Relaxed crystal structures

Fe8Rh7Ag (Pm-3m), relaxed in r2SCAN:
{"group": "Pm-3m", "cell": {"a": 6.014}, "sites": [["Fe", "8g", 0.2528, 0.2528, 0.2528], ["Ag", "1a", 0, 0, 0], ["Rh", "1b", 0.5, 0.5, 0.5], ["Rh", "3c", 0, 0.5, 0.5], ["Rh", "3d", 0.5, 0, 0]]}

Fe2RuPd (Fm-3m), relaxed in r2SCAN:
{"group": "Fm-3m", "cell": {"a": 5.992}, "sites": [["Fe", "8c", 0.25, 0.25, 0.25], ["Ru", "4a", 0, 0, 0], ["Pd", "4b", 0.5, 0.5, 0.5]]}

Fe4Rh3Pd (P4/mmm), relaxed in r2SCAN:
{"group": "P4/mmm", "cell": {"a": 5.987, "c": 3.021}, "sites": [["Fe", "4k", 0.2526, 0.2526, 0.5], ["Pd", "1a", 0, 0, 0], ["Rh", "1c", 0.5, 0.5, 0], ["Rh", "2f", 0, 0.5, 0]]}
